Computed properties of Ni2CrAl3O8 (R-3m)

This crystal was built from Zn2CrAl3O8 (R-3m; itself a constructed crystal) by replacing Zn by Ni.

r2SCAN: meta-GGA DFT (VASP), gave the structure
HSE06: hybrid DFT (VASP), at the r2SCAN geometry
PBEsol: plane-wave DFT (VASP), relaxed for itself
PET-OMat-S: machine-learned potential, relaxed for itself

Computing times, on virtual CPUs of a shared Intel Xeon server
Method | k-points | One run
r2SCAN (VASP) | 7×7×7 | not given
PBEsol (VASP) | 7×7×7 | not given
HSE06 (VASP) | 3×3×3 | not given
PET-OMat-S | n/a | under 1 s on 1 CPU
PBEsol+DMFT (w2dynamics) | 8×8×8 | 16 min on 8 CPUs
One run is the wall time to compute the 14-atom cell from scratch, at fixed geometry with those k-points, plus any analysis of its bands, orbitals and charges, which differs between methods. Semilocal runs correct the energies, forces and stresses of HSE06 (VASP) for a coarse k-mesh, and a single run's time leaves them out. DMFT's k-points and times are for primitive cells, which can have fewer atoms, and one run covers its bands and all the iterations of its loop.

The HSE06 k-mesh is coarse, which can put its gap about 0.05 eV off. The density of states is a broadened average over interpolated bands, and can be 20% or more from the value at the Fermi level itself. The spins were started parallel, and another order may lie lower.

Property | Method and value
Band gap (eV) | r2SCAN gives 1.18, HSE06 gives 3.64, PBEsol gives 0.00
Formation energy (eV/atom) | r2SCAN gives −2.533, PBEsol gives −2.168
Spin moment per atom (μB) | r2SCAN gives 0.50, HSE06 gives 0.50, PBEsol gives 0.49
Volume per atom (Å³) | r2SCAN gives 9.62, PBEsol gives 9.55, PET-OMat-S gives 10.00
Bulk modulus (GPa) | PET-OMat-S gives 181
Density of states within 0.4 eV of E_F (states/eV per atom) | PBEsol gives 0.64

In r2SCAN the valence edge is mainly Ni d and O p; the conduction edge is mainly Ni d. Dynamical mean-field theory (PBEsol+DMFT in w2dynamics; U = 5.7 eV and J = 0.7 eV on Cr d; U = 8.9 eV and J = 0.93 eV on Ni d; a static U of 8 eV on O p) describes the paramagnet at 600 K. Such results depend on U and J, and a gap is typically 0.6 eV off. The paramagnet is an insulator, whose states are 78% Cr and Ni d just below the gap and 86% just above. It has a gap of about 3.1 eV and unscreened d moments of up to 3.0 μB.

At 0 K, PET-OMat-S finds no imaginary vibration at the zone centre.

The crystal is trigonal, R-3m (No. 166, hexagonal axes), with a = 5.673 Å, c = 14.496 Å. Its sites are O 6c (0, 0, 0.2334), 18h (0.1523, 0.3045, 0.0918); Al 9d (0, 1/2, 1/2); Cr 3a (0, 0, 0); Ni 6c (0, 0, 0.3700).